Relaxed surfaces of Mg2SeS (P-4m2)

Miller indices refer to the conventional cell with roughly a = 4.1 Å, c = 5.8 Å. A slab's termination, or an adsorbate's site, needn't be the most stable one. Unless it was free, the lattice is the bulk crystal's, which may come from another functional.

A (100) slab (8 Mg, 4 S and 4 Se atoms), relaxed in r2SCAN with the first 8 atoms held:
16
Lattice="4.1058 0 0 0 5.7974 0 0 0 28.6903" pbc="T T F"
Se 0 0 11.266
Mg 2.053 1.523 11.266
S 2.053 2.899 13.319
Mg 0 4.274 13.319
Se 0 0 15.372
Mg 2.053 1.523 15.372
S 2.053 2.899 17.424
Mg 0 4.274 17.424
Se 0 5.711 6.994
Mg 2.053 1.167 7.592
Mg 0 4.314 9.124
S 2.053 2.928 9.246
Se 0 0.01 19.488
Mg 2.053 1.533 19.51
Mg 0 3.962 21.207
S 2.053 2.839 21.554

A (112) slab (14 Mg, 7 S and 7 Se atoms), relaxed in r2SCAN:
28
Lattice="5.8065 0 0 0 8.2052 0 0 0 26.7322" pbc="T T F"
Se 0.061 4.133 7.024
S 5.8 8.148 7.204
Mg 4.72 2.007 7.587
Mg 4.572 6.169 7.608
Mg 1.362 4.155 9.216
Mg 1.411 8.126 9.166
Se 2.832 2.054 9.262
S 2.844 6.126 9.297
S 5.749 4.083 11.277
Mg 4.305 6.089 11.296
Se 5.759 8.2 11.31
Mg 4.282 2.09 11.381
Mg 1.375 4.03 13.294
Mg 1.375 0.04 13.438
S 2.831 2.035 13.366
Se 2.825 6.138 13.366
Mg 4.282 1.981 15.352
Se 5.759 4.076 15.422
Mg 4.305 6.187 15.436
S 5.749 8.193 15.455
S 2.844 6.15 17.435
Se 2.832 2.017 17.471
Mg 1.362 8.121 17.516
Mg 1.411 4.15 17.566
Mg 4.72 2.064 19.145
Mg 4.572 6.107 19.124
S 5.8 4.127 19.528
Se 0.061 8.143 19.708

A (201) slab (28 Mg, 14 S and 14 Se atoms), relaxed in r2SCAN with the first 22 atoms held:
56
Lattice="8.2116 0 0 0 12.3003 0 0 0 27.8661" pbc="T T F"
S 2.053 7.512 11.489
S 6.159 7.512 11.489
Mg 0 8.809 11.949
Mg 4.106 8.809 11.949
Se 0 4.094 12.457
Se 4.106 4.094 12.457
Mg 2.053 5.53 12.965
Mg 6.159 5.53 12.965
S 2.053 0.677 13.425
S 6.159 0.677 13.425
Mg 0 1.973 13.884
Mg 4.106 1.973 13.884
Se 0 9.559 14.392
Se 4.106 9.559 14.392
Mg 2.053 10.995 14.901
Mg 6.159 10.995 14.901
S 2.053 6.142 15.36
S 6.159 6.142 15.36
Mg 0 7.438 15.819
Mg 4.106 7.438 15.819
Se 0 2.724 16.327
Se 4.106 2.724 16.327
S 2.053 8.822 7.609
S 6.159 8.755 7.631
Mg 2.053 3.971 8.005
Mg 4.116 9.729 8.322
Mg 8.202 9.729 8.322
Se 0.043 5.347 8.464
Se 4.063 5.347 8.464
Mg 6.159 6.803 9.047
Mg 2.053 6.918 9.099
S 6.159 1.953 9.508
S 2.053 2.121 9.492
Mg 4.253 3.258 10.061
Mg 8.065 3.258 10.061
Se 0.008 10.959 10.52
Se 4.098 10.959 10.52
Mg 2.053 0.111 10.999
Mg 6.159 0.111 11.019
Mg 2.053 4.139 16.834
Mg 6.159 4.128 16.752
S 2.053 11.548 17.239
S 6.159 11.705 17.218
Mg 0.066 0.588 17.756
Mg 4.04 0.588 17.756
Mg 2.053 9.328 18.22
Se 4.266 8.216 18.314
Se 8.051 8.216 18.314
S 2.053 4.622 19.224
S 6.159 4.65 19.237
Mg 0.078 5.902 19.16
Mg 4.028 5.902 19.16
Mg 6.159 11.626 19.649
Mg 6.159 2.324 20.096
Se 4.188 0.773 20.275
Se 8.129 0.773 20.275

A (113) slab (28 Mg, 14 S and 14 Se atoms), relaxed in r2SCAN with the first 22 atoms held:
56
Lattice="10.8581 0 0 -3.1051 11.1901 0 0 0 25.5808" pbc="T T F"
S 6.972 1.935 10.718
S 5.419 7.53 10.718
Mg 8.483 3.86 11.059
Mg 6.93 9.455 11.059
Se -0.01 3.01 11.522
Se -1.562 8.605 11.522
Mg 1.58 4.958 11.986
Mg 0.027 10.553 11.986
S 3.867 4.086 12.327
S 2.314 9.681 12.327
Mg 6.93 0.417 12.668
Mg 5.378 6.012 12.668
Se 7.743 5.162 13.131
Se 6.191 10.757 13.131
Mg 0.027 1.514 13.595
Mg -1.525 7.109 13.595
S 2.314 0.642 13.935
S 0.762 6.237 13.935
Mg 3.825 2.568 14.276
Mg 2.272 8.163 14.276
Se 6.191 1.718 14.74
Se 4.638 7.313 14.74
S 0.995 2.353 7.328
S -0.887 9.051 7.439
Mg -2.142 11.066 7.439
Se 4.708 4.139 8.133
Mg 2.215 4.296 8.147
Se 3.284 9.703 8.156
Mg 0.906 10.288 8.33
Mg 7.718 0.386 9.052
S 8.468 5.348 9.118
Mg 6.19 5.912 9.067
S 6.928 10.951 9.119
Mg -0.984 7.308 9.297
Mg 0.648 1.674 9.593
Se 1.47 6.297 9.724
Se 3.12 0.845 9.955
Mg 4.698 2.847 10.315
Mg 3.102 8.285 10.298
Mg 7.89 3.584 15.24
Mg 6.288 9.229 15.241
S -2.251 8.404 15.541
S -0.658 2.734 15.672
Mg -0.709 10.457 15.848
Mg 0.799 4.839 16.058
Mg 4.817 5.346 16.342
Se 3.017 3.688 16.426
Se 1.609 9.432 16.389
Mg 3.448 11.131 16.461
S 6.954 4.752 17.144
Mg 8.48 6.503 17.077
Mg 10.48 0.816 17.247
S 5.567 10.461 17.201
Mg -0.182 8.666 18.053
Se -0.177 6.176 18.154
Se -1.378 10.964 18.224
